Relaxed structures: I41/amd CaCrO4(100) on P4/ncc Sr3SiO5(101)

2 cells of CaCrO4(100) on 1 of Sr3SiO5(101), with [010] along [010]; the film is strained by +2.4% and −4.4% in the plane and +0.4% along its normal. The learned potential PET-MAD placed the film on the substrate, for up to three pairs of terminations. DFT then relaxed up to 6 Å on each side of the interface, with the rest of the substrate held and the rest of the film rigid, and the same atoms of each slab alone.

The interface (20 Ca, 20 Cr, 150 O, 14 Si and 42 Sr atoms), relaxed in r2SCAN+rVV10:
246
Lattice="6.9025 0 0 0 12.8065 0 0 0 51.2" pbc="T T F"
O 0.039 10.204 6.89
O 4.913 7.38 6.974
O 1.435 1.945 7.082
Sr 4.877 10.963 7.374
Sr 1.24 4.508 7.62
O 2.392 6.673 7.635
O 6.032 0.419 7.667
Sr 0.262 8.153 7.743
Si 3.61 7.797 7.846
O 6.032 3.084 7.882
O 3.035 9.324 7.856
Si 0.074 1.722 7.954
Sr 1.332 11.625 8.048
Sr 3.732 1.694 8.09
Sr 4.837 5.219 8.354
O 3.433 12.399 9.057
O 2.819 3.827 9.3
O 0.006 5.536 9.411
O 4.115 7.47 9.39
O 0.599 1.483 9.5
O 5.654 10.284 9.691
Sr 2.15 6.468 10.415
O 0.731 8.526 10.358
Sr 5.641 12.787 10.411
O 4.463 2.217 10.629
Sr 3.366 9.832 10.572
Si 6.835 9.906 10.742
O 0.984 11.162 10.704
Si 3.455 3.498 10.787
Sr 6.849 3.432 10.886
Sr 2.138 0.495 11.15
O 4.251 4.858 11.191
Sr 5.6 7.003 11.19
O 2.375 3.058 11.935
O 3.451 7.875 12.09
O 6.178 9.651 12.231
O 4.176 12.027 12.253
O 0 0.997 12.394
O 1.076 5.813 12.549
Sr 4.731 1.924 13.32
O 6.178 3.948 13.325
Sr 1.28 8.327 13.32
O 2.375 10.541 13.621
Si 0 5.366 13.695
Sr 3.451 5.429 13.655
Sr 0 11.706 13.736
Si 3.451 11.769 13.695
O 5.826 6.595 13.77
O 2.726 0.381 14.066
Sr 1.28 2.405 14.071
Sr 4.731 8.808 14.071
O 4.527 11.322 14.842
O 3.451 3.332 14.997
O 0.725 5.108 15.138
O 2.726 7.484 15.16
O 0 9.26 15.301
O 5.826 1.27 15.456
Sr 5.623 3.784 16.227
Sr 2.172 10.187 16.227
O 0.725 12.211 16.232
O 4.527 5.997 16.528
Si 0 0.823 16.602
Sr 3.451 0.886 16.562
Sr 0 7.163 16.643
Si 3.451 7.226 16.602
O 1.076 2.051 16.677
Sr 2.172 4.265 16.978
O 4.176 8.644 16.973
Sr 5.623 10.668 16.978
O 2.375 6.779 17.749
O 3.451 11.595 17.904
O 6.178 0.565 18.045
O 4.176 2.941 18.067
O 0 4.717 18.208
O 1.076 9.534 18.363
Sr 4.731 5.644 19.134
O 6.178 7.668 19.139
Sr 1.28 12.048 19.134
O 2.375 1.454 19.435
Sr 0 2.62 19.55
Si 3.451 2.683 19.509
Si 0 9.086 19.509
Sr 3.451 9.15 19.469
O 5.826 10.315 19.584
O 2.726 4.101 19.88
Sr 1.28 6.125 19.885
Sr 4.731 12.528 19.885
O 4.527 2.236 20.656
O 3.451 7.052 20.811
O 0.725 8.828 20.952
O 2.726 11.204 20.974
O 0.01 0.217 21.066
O 5.854 5.016 21.419
Sr 2.135 1.111 22.009
O 0.795 3.187 21.971
Sr 5.603 7.519 22.123
Sr 3.441 4.579 22.285
O 4.438 9.695 22.44
Sr 6.865 10.858 22.445
Si 3.432 10.984 22.432
Si 0.084 4.546 22.507
O 1.13 5.802 22.644
O 4.196 12.405 22.703
Sr 5.665 1.59 22.782
Sr 2.271 8.059 22.807
O 2.297 10.689 23.559
O 3.43 2.611 23.816
O 4.189 6.303 23.818
O 6.459 4.199 24.03
O 0.007 8.486 24.028
O 0.887 0.722 24.062
O 6.316 11.361 24.77
Sr 3.291 0.13 25.111
Sr 1.452 2.973 25.113
Si 6.804 0.039 25.216
Sr 0.386 6.517 25.18
O 5.558 1.093 25.306
O 2.736 7.761 25.329
Sr 4.839 9.463 25.314
Si 3.68 6.415 25.373
Sr 4.796 3.466 25.676
Sr 1.411 10.002 25.769
O 2.725 5.135 25.857
O 5.031 6.374 26.323
O 3.466 11.12 26.419
O 0.817 12.673 26.532
O 2.959 2.367 27.106
O 6.818 2.568 27.179
O 6.474 8.769 27.229
O 3.595 8.915 27.592
O 5.151 4.224 28.342
O 1.723 7.141 28.331
Ca 6.735 0.097 28.527
Cr 6.569 3.408 28.548
Ca 2.996 5.025 28.524
O 1.097 10.539 28.465
O 4.533 0.782 28.579
Cr 3.169 1.673 28.606
O 0.795 4.595 28.614
Ca 6.313 6.575 28.59
Cr 6.625 9.679 28.608
Ca 3.271 11.261 28.577
O 5.477 10.822 28.721
Cr 3.048 8.036 28.809
O 1.998 0.604 28.919
O 4.198 6.92 29.182
O 3.152 2.848 29.746
O 6.608 2.377 29.808
O 6.593 8.642 29.868
O 2.802 9.084 30.039
O 2.881 5.433 30.921
O 6.489 5.9 30.883
O 3.1 11.86 30.917
O 6.562 12.337 30.889
O 5.194 3.866 32.116
O 4.279 7.472 32.111
O 5.23 10.273 32.079
Cr 3.074 0.057 32.196
O 1.774 1.061 32.169
O 4.329 1.113 32.154
Ca 6.505 1.735 32.17
Ca 3.018 3.238 32.158
O 0.841 3.89 32.219
Cr 6.458 4.906 32.184
Cr 2.998 6.448 32.201
Ca 6.461 8.128 32.191
Ca 3.043 9.654 32.24
O 0.874 10.318 32.23
Cr 6.49 11.322 32.175
O 1.717 7.458 32.298
O 3.106 5.475 33.505
O 6.397 5.87 33.503
O 3.106 11.878 33.505
O 6.397 12.273 33.503
O 6.556 2.269 34.459
O 2.948 2.665 34.457
O 6.556 8.672 34.459
O 2.948 9.069 34.457
Ca 6.494 0.02 35.791
O 1.787 0.683 35.794
O 4.339 0.68 35.795
Cr 3.043 1.707 35.792
Cr 6.462 3.231 35.792
O 0.816 4.253 35.787
O 5.166 4.258 35.79
Ca 3.012 4.919 35.792
Ca 6.494 6.423 35.791
O 1.787 7.086 35.794
O 4.339 7.084 35.795
Cr 3.043 8.111 35.792
Cr 6.462 9.634 35.792
O 0.816 10.657 35.787
O 5.166 10.661 35.79
Ca 3.012 11.322 35.792
O 6.558 2.273 37.127
O 2.945 2.668 37.125
O 6.558 8.676 37.127
O 2.945 9.071 37.125
O 3.105 5.471 38.081
O 6.399 5.867 38.078
O 3.105 11.874 38.081
O 6.399 12.27 38.078
Cr 3.043 0.038 39.389
O 1.744 1.031 39.364
O 4.304 1.079 39.428
Ca 6.481 1.733 39.425
Ca 3.023 3.206 39.426
O 0.858 3.907 39.37
O 5.202 3.858 39.431
Cr 6.462 4.9 39.389
Cr 3.043 6.441 39.389
O 1.744 7.434 39.364
O 4.304 7.483 39.428
Ca 6.481 8.136 39.425
Ca 3.023 9.609 39.426
O 0.858 10.31 39.37
O 5.202 10.261 39.431
Cr 6.462 11.303 39.389
O 3.025 5.436 40.683
O 6.477 5.91 40.679
O 3.025 11.839 40.683
O 6.477 12.313 40.679
O 6.496 2.31 41.717
O 3.013 2.626 41.717
O 6.496 8.713 41.717
O 3.013 9.029 41.717
Ca 6.481 0.082 42.904
Ca 3.029 4.87 42.913
Ca 6.481 6.485 42.904
Ca 3.029 11.273 42.913
O 1.755 0.615 43.124
O 4.307 0.624 43.112
Cr 3.026 1.669 43.062
Cr 6.484 3.279 43.054
O 0.854 4.332 43.108
O 5.205 4.324 43.094
O 1.755 7.018 43.124
O 4.307 7.027 43.112
Cr 3.026 8.072 43.062
Cr 6.484 9.683 43.054
O 0.854 10.735 43.108
O 5.205 10.728 43.094
O 6.479 2.269 44.293
O 3.029 2.689 44.294
O 6.479 8.672 44.293
O 3.029 9.093 44.294

The strained slab of I41/amd CaCrO4(100) alone (20 Ca, 20 Cr and 80 O atoms), relaxed in r2SCAN+rVV10:
120
Lattice="6.9025 0 0 0 12.8065 0 0 0 30.24" pbc="T T F"
O 6.459 2.253 6.621
O 3.07 2.661 6.621
O 6.457 8.657 6.622
O 3.071 9.065 6.621
O 1.763 0.601 7.784
O 0.864 4.319 7.776
O 5.214 4.318 7.85
O 1.766 7.001 7.779
O 0.861 10.726 7.771
O 4.315 0.603 7.858
Cr 3.037 1.653 7.862
Cr 6.492 3.267 7.858
O 4.317 7.011 7.864
Cr 3.036 8.057 7.863
Cr 6.492 9.67 7.859
O 5.212 10.717 7.857
Ca 6.492 0.072 7.995
Ca 3.036 4.848 7.999
Ca 6.495 6.475 7.995
Ca 3.034 11.251 7.999
O 6.53 2.303 9.198
O 2.999 2.624 9.198
O 6.538 8.706 9.198
O 2.991 9.027 9.198
O 3.014 5.429 10.232
O 6.513 5.898 10.23
O 3.013 11.832 10.232
O 6.514 12.301 10.23
Cr 3.05 0.035 11.523
O 4.316 1.071 11.467
Ca 6.493 1.728 11.484
Ca 3.034 3.199 11.484
O 5.212 3.855 11.473
Cr 6.478 4.892 11.524
Cr 3.05 6.439 11.523
O 4.316 7.476 11.467
Ca 6.493 8.132 11.484
Ca 3.034 9.602 11.484
O 5.212 10.259 11.471
Cr 6.478 11.295 11.524
O 1.756 1.036 11.56
O 0.87 3.892 11.562
O 1.756 7.439 11.56
O 0.869 10.295 11.564
O 3.119 5.47 12.833
O 6.41 5.865 12.831
O 3.119 11.873 12.833
O 6.41 12.269 12.831
O 6.569 2.264 13.787
O 2.961 2.661 13.785
O 6.569 8.668 13.787
O 2.961 9.064 13.785
Ca 6.507 0.015 15.119
O 1.8 0.678 15.122
O 4.352 0.676 15.123
Cr 3.056 1.703 15.12
Cr 6.475 3.226 15.12
O 0.829 4.249 15.115
O 5.179 4.253 15.118
Ca 3.025 4.914 15.12
Ca 6.507 6.419 15.119
O 1.8 7.082 15.122
O 4.352 7.079 15.123
Cr 3.056 8.106 15.12
Cr 6.475 9.629 15.12
O 0.829 10.652 15.115
O 5.179 10.656 15.118
Ca 3.025 11.318 15.12
O 6.57 2.268 16.454
O 2.958 2.664 16.452
O 6.57 8.672 16.454
O 2.958 9.067 16.452
O 3.118 5.466 17.409
O 6.412 5.862 17.406
O 3.118 11.869 17.409
O 6.412 12.266 17.406
Cr 3.056 0.034 18.717
O 1.757 1.027 18.692
O 0.871 3.903 18.698
Cr 6.475 4.895 18.717
Cr 3.056 6.437 18.717
O 1.757 7.43 18.692
O 0.871 10.306 18.698
Cr 6.475 11.298 18.717
O 4.316 1.075 18.756
Ca 6.494 1.729 18.753
Ca 3.035 3.201 18.754
O 5.214 3.854 18.759
O 4.316 7.478 18.756
Ca 6.494 8.132 18.753
Ca 3.035 9.605 18.754
O 5.214 10.257 18.759
O 3.038 5.431 20.011
O 6.49 5.906 20.007
O 3.038 11.835 20.011
O 6.49 12.309 20.007
O 6.509 2.305 21.045
O 3.026 2.622 21.045
O 6.509 8.708 21.045
O 3.026 9.025 21.045
Ca 6.494 0.077 22.232
Ca 3.042 4.866 22.241
Ca 6.494 6.481 22.232
Ca 3.042 11.269 22.241
O 4.32 0.62 22.44
Cr 3.039 1.665 22.39
Cr 6.497 3.275 22.382
O 0.867 4.328 22.436
O 5.218 4.32 22.422
O 4.32 7.023 22.44
Cr 3.039 8.068 22.39
Cr 6.497 9.678 22.382
O 0.867 10.731 22.436
O 5.218 10.723 22.422
O 1.768 0.61 22.452
O 1.768 7.013 22.452
O 6.492 2.265 23.621
O 3.042 2.685 23.622
O 6.492 8.668 23.621
O 3.042 9.088 23.622

The interface (20 Ca, 20 Cr, 150 O, 14 Si and 42 Sr atoms), relaxed in r2SCAN+rVV10:
246
Lattice="6.9025 0 0 0 12.8065 0 0 0 51.2" pbc="T T F"
O 3.534 3.871 6.768
O 4.79 8.494 7.008
O 1.488 1.2 7.139
Sr 1.462 4.569 7.294
O 2.409 6.963 7.599
Sr 4.686 11.008 7.641
O 5.939 0.323 7.759
Sr 3.76 1.854 7.837
Si 3.482 8.158 7.931
Si 0.165 1.524 8.002
O 6.424 3.02 7.984
O 2.616 9.567 8.137
Sr 4.738 5.146 8.175
Sr 0.108 8.036 8.198
Sr 1.379 11.719 8.408
O 6.867 5.875 9.24
O 3.454 12.253 9.245
O 4.155 7.676 9.363
O 2.54 3.96 9.493
O 0.629 1.247 9.573
O 5.985 10.261 9.559
Sr 2.205 6.45 10.426
Sr 5.593 0.062 10.479
O 4.439 2.294 10.558
O 0.827 8.516 10.564
Sr 0.039 3.459 10.692
Si 3.406 3.544 10.81
Sr 3.406 9.89 10.791
Si 0.044 9.915 10.856
O 1.066 11.172 10.941
O 4.243 4.891 11.213
Sr 5.581 6.952 11.218
Sr 2.171 0.564 11.271
O 2.375 3.058 11.982
O 3.451 7.875 12.137
O 6.178 9.651 12.278
O 4.176 12.027 12.3
O 0 0.997 12.441
O 1.076 5.813 12.596
Sr 4.731 1.924 13.367
O 6.178 3.948 13.373
Sr 1.28 8.327 13.367
Si 0 5.366 13.743
Sr 3.451 5.429 13.702
O 2.375 10.541 13.669
Si 3.451 11.769 13.743
O 5.826 6.595 13.817
Sr 0 11.706 13.783
O 2.726 0.381 14.113
Sr 1.28 2.405 14.119
Sr 4.731 8.808 14.119
O 4.527 11.322 14.89
O 3.451 3.332 15.044
O 0.725 5.108 15.185
O 2.726 7.484 15.207
O 0 9.26 15.348
O 5.826 1.27 15.503
Sr 5.623 3.784 16.274
Sr 2.172 10.187 16.274
O 0.725 12.211 16.279
Si 0 0.823 16.65
Sr 3.451 0.886 16.609
O 4.527 5.997 16.576
Si 3.451 7.226 16.65
O 1.076 2.051 16.724
Sr 0 7.163 16.69
Sr 2.172 4.265 17.026
O 4.176 8.644 17.02
Sr 5.623 10.668 17.026
O 2.375 6.779 17.797
O 3.451 11.595 17.951
O 6.178 0.565 18.093
O 4.176 2.941 18.114
O 0 4.717 18.255
O 1.076 9.534 18.41
Sr 4.731 5.644 19.181
O 6.178 7.668 19.187
Sr 1.28 12.048 19.181
O 2.375 1.454 19.483
Sr 3.451 9.15 19.516
Sr 0 2.62 19.597
Si 3.451 2.683 19.557
Si 0 9.086 19.557
O 5.826 10.315 19.631
O 2.726 4.101 19.927
Sr 1.28 6.125 19.933
Sr 4.731 12.528 19.933
O 4.527 2.236 20.704
O 3.451 7.052 20.858
O 0.725 8.828 21
O 2.726 11.204 21.021
O 0.016 0.182 21.134
O 5.915 5.02 21.265
O 0.804 3.129 21.992
Sr 5.61 7.524 21.977
Sr 2.14 1.103 22.069
Si 0.034 4.49 22.428
O 4.469 9.672 22.367
Si 3.484 10.957 22.448
Sr 6.837 10.881 22.498
Sr 3.545 4.515 22.573
O 1.073 5.732 22.687
O 4.267 12.361 22.718
Sr 2.205 7.99 22.781
Sr 5.715 1.565 22.882
O 2.502 10.648 23.732
O 6.095 4.1 23.773
O 4.291 6.783 23.841
O 3.441 2.252 23.928
O 6.834 8.639 23.926
O 0.9 0.525 24.207
O 6.104 11.297 24.923
Sr 3.397 0.111 25.035
Sr 4.807 9.206 25.036
Sr 6.849 6.411 25.06
O 3.059 4.875 25.172
Si 3.482 6.435 25.244
Sr 1.457 3.092 25.348
O 2.237 7.488 25.255
Si 6.85 12.686 25.402
O 5.671 0.991 25.612
Sr 1.233 9.765 25.638
Sr 5.015 3.412 25.882
O 4.519 6.763 26.447
O 0.102 4.708 26.536
O 0.97 12.224 26.611
O 3.282 9.418 27.123
O 6.512 9.01 27.331
O 3.201 2.319 27.414
O 0.306 2.448 27.519
O 4.757 4.279 28.37
Ca 3.597 6.605 28.547
O 1.376 7.33 28.478
O 4.78 11.06 28.544
Cr 3.52 10.013 28.625
Cr 3.433 3.372 28.694
Ca 0.052 4.983 28.672
Cr 0 8.184 28.711
Ca 0.093 11.575 28.737
O 5.665 0.777 28.837
O 2.264 4.486 28.839
Ca 3.476 0.276 28.935
Cr 0.067 1.775 28.951
O 2.264 10.977 29.011
O 5.775 7.061 29.052
O 1.333 0.804 29.3
O 3.706 8.813 29.725
O 0.134 9.286 29.916
O 3.612 2.458 30.029
O 6.795 2.984 30.064
O 0.279 5.636 31.04
O 3.64 6.056 30.997
O 0.073 11.968 31.071
O 3.756 12.478 31.072
O 1.472 1.211 32.228
Ca 3.674 8.277 32.236
O 2.383 10.429 32.205
Cr 0.188 0.194 32.335
Ca 3.649 1.89 32.346
Ca 0.2 3.398 32.327
O 2.386 4.003 32.275
O 4.937 4.075 32.33
Cr 3.635 5.066 32.307
Cr 0.244 6.615 32.333
O 5.834 7.602 32.315
O 1.494 7.685 32.306
Ca 0.205 9.775 32.296
Cr 3.658 11.447 32.336
O 5.816 1.218 32.407
O 4.927 10.412 32.376
O 0.283 5.624 33.638
O 3.574 6.019 33.636
O 0.283 12.027 33.638
O 3.574 12.422 33.636
O 3.733 2.418 34.593
O 0.125 2.814 34.59
O 3.733 8.821 34.593
O 0.125 9.218 34.59
Ca 3.671 0.169 35.924
O 1.516 0.83 35.928
O 5.867 0.832 35.927
Cr 0.22 1.856 35.925
Cr 3.639 3.38 35.925
O 2.343 4.407 35.923
O 4.896 4.402 35.92
Ca 0.189 5.068 35.926
Ca 3.671 6.572 35.924
O 1.516 7.233 35.928
O 5.867 7.235 35.927
Cr 0.22 8.26 35.925
Cr 3.639 9.783 35.925
O 2.343 10.81 35.923
O 4.896 10.806 35.92
Ca 0.189 11.471 35.926
O 3.735 2.422 37.26
O 0.122 2.817 37.258
O 3.735 8.825 37.26
O 0.122 9.22 37.258
O 0.282 5.62 38.214
O 3.576 6.016 38.212
O 0.282 12.023 38.214
O 3.576 12.419 38.212
Cr 0.22 0.187 39.523
O 5.824 1.18 39.498
O 4.938 4.056 39.503
Cr 3.639 5.049 39.523
Cr 0.22 6.59 39.523
O 5.824 7.584 39.498
O 4.938 10.459 39.503
Cr 3.639 11.452 39.523
O 1.481 1.228 39.561
Ca 3.658 1.882 39.559
Ca 0.2 3.355 39.56
O 2.378 4.007 39.565
O 1.481 7.632 39.561
Ca 3.658 8.286 39.559
Ca 0.2 9.758 39.56
O 2.378 10.41 39.565
O 0.202 5.585 40.816
O 3.654 6.059 40.812
O 0.202 11.988 40.816
O 3.654 12.463 40.812
O 3.673 2.459 41.85
O 0.19 2.775 41.851
O 3.673 8.862 41.85
O 0.19 9.178 41.851
Ca 3.658 0.231 43.037
Ca 0.206 5.019 43.046
Ca 3.658 6.634 43.037
Ca 0.206 11.423 43.046
O 1.484 0.773 43.245
Cr 0.203 1.818 43.195
Cr 3.662 3.428 43.187
O 2.382 4.474 43.227
O 4.934 4.481 43.241
O 1.484 7.177 43.245
Cr 0.203 8.221 43.195
Cr 3.662 9.832 43.187
O 2.382 10.877 43.227
O 4.934 10.884 43.241
O 5.835 0.763 43.257
O 5.835 7.167 43.257
O 3.656 2.418 44.426
O 0.206 2.838 44.428
O 3.656 8.822 44.426
O 0.206 9.242 44.428
